Relaxed surfaces of CuZr4S8 (P3m1)

Miller indices refer to the conventional cell with roughly a = 7.3 Å, c = 6.1 Å. A slab's termination, or an adsorbate's site, needn't be the most stable one. Unless it was free, the lattice is the bulk crystal's, which may come from another functional.

A (0001) slab (2 Cu, 16 S and 8 Zr atoms), relaxed in r2SCAN with the first 13 atoms held:
26
Lattice="7.331 0 0 -3.6655 6.3488 0 0 0 24.8147" pbc="T T F"
Zr 0 0 9.849
Zr -1.805 3.19 9.778
Zr 1.805 3.19 9.778
Zr 0 6.317 9.778
S 0 2.121 11.255
S 3.666 2.116 11.262
S -1.828 5.288 11.255
S 1.828 5.288 11.255
Cu 3.666 2.116 13.553
S 1.804 1.042 14.347
S 5.527 1.042 14.347
S 3.666 4.265 14.347
S 0 4.233 14.35
Cu 3.666 2.116 7.884
S 1.78 1.028 8.25
S 5.551 1.028 8.25
S 3.666 4.294 8.25
S 0 4.233 8.285
Zr -1.823 3.18 15.837
Zr 1.823 3.18 15.837
Zr 0 6.338 15.837
Zr 0 0 15.911
S 0 2.121 17.304
S 3.666 2.116 17.272
S -1.829 5.288 17.304
S 1.829 5.288 17.304
